Relaxed point defects in Se2BiSSb (P-6m2)

Each is one defect in a periodic cell, named by the atoms that it adds and removes. Nearby atoms may have rearranged, and its site needn't be the most stable one. Unless it was free, the lattice is the bulk crystal's, which may come from another functional.

Sb in place of one Se atom (Bi14S14Sb15Se27, charge -1), relaxed in r2SCAN+rVV10:
70
Lattice="-8.0512 -6.9726 0 2.0128 -10.4589 0 -4.0256 0 20.9181" pbc="T T T"
Se -4.058 -13.937 1.82
Se -6.048 -10.487 1.834
Se -2.014 -10.48 1.828
Se -8.013 -6.971 1.817
Se -4.023 -6.989 1.828
Se -0.004 -7.02 1.825
Se -2.012 -3.514 1.817
Bi -6.046 -8.125 3.448
Bi -1.997 -8.127 3.448
Bi -6.03 -15.106 3.462
Bi -4.021 -11.631 3.453
Bi -0.001 -4.653 3.466
Bi -4.019 -4.641 3.455
Bi -2.003 -1.163 3.456
S -1.941 -12.723 5.224
S -8.041 -9.363 5.225
S -2.108 -5.786 5.229
S -6.038 -12.783 5.285
S -4.036 -9.292 5.302
S -0.005 -9.314 5.273
S -6.041 -5.812 5.278
Sb -6.041 -10.46 6.993
Sb -1.994 -10.467 6.991
Sb -4.025 -6.96 7.001
Sb -2.007 -3.492 6.98
Sb -8.027 -13.959 7.122
Sb -4.058 -13.961 7.126
Sb -8.048 -6.939 7.113
Se -8.069 -11.579 8.568
Se -4.019 -11.559 8.567
Se -6.027 -8.129 8.573
Se -2.03 -8.104 8.573
Se -3.989 -4.614 8.572
Se -2.018 -1.162 8.569
Sb -6.04 -15.087 8.891
Se -8.048 -11.601 12.32
Se -4.024 -11.598 12.32
Se -10.057 -8.107 12.321
Se -6.043 -8.107 12.32
Se -2.007 -8.107 12.318
Se -4.027 -4.62 12.319
Se -6.035 -15.081 12.373
Sb -8.062 -13.939 13.888
Sb -6.035 -10.462 13.863
Sb -2.009 -10.459 13.861
Sb -8.047 -6.986 13.888
Sb -4.022 -6.976 13.862
Sb -6.023 -3.484 13.886
Sb -2.01 -3.488 13.862
S -8.06 -16.274 15.62
S -6.047 -12.784 15.616
S -8.057 -9.305 15.616
S -4.032 -9.298 15.608
S -6.039 -5.814 15.616
S -2.029 -5.811 15.615
S -4.022 -2.321 15.616
Bi -8.05 -11.623 17.462
Bi -4.024 -11.622 17.46
Bi -10.062 -8.137 17.461
Bi -6.036 -8.136 17.461
Bi -2.013 -8.137 17.462
Bi -8.049 -4.652 17.462
Bi -4.02 -4.65 17.467
Se -8.054 -13.968 19.079
Se -10.065 -10.48 19.086
Se -6.043 -10.482 19.08
Se -2.018 -10.483 19.079
Se -8.056 -6.996 19.08
Se -4.03 -6.996 19.083
Se -6.042 -3.508 19.078
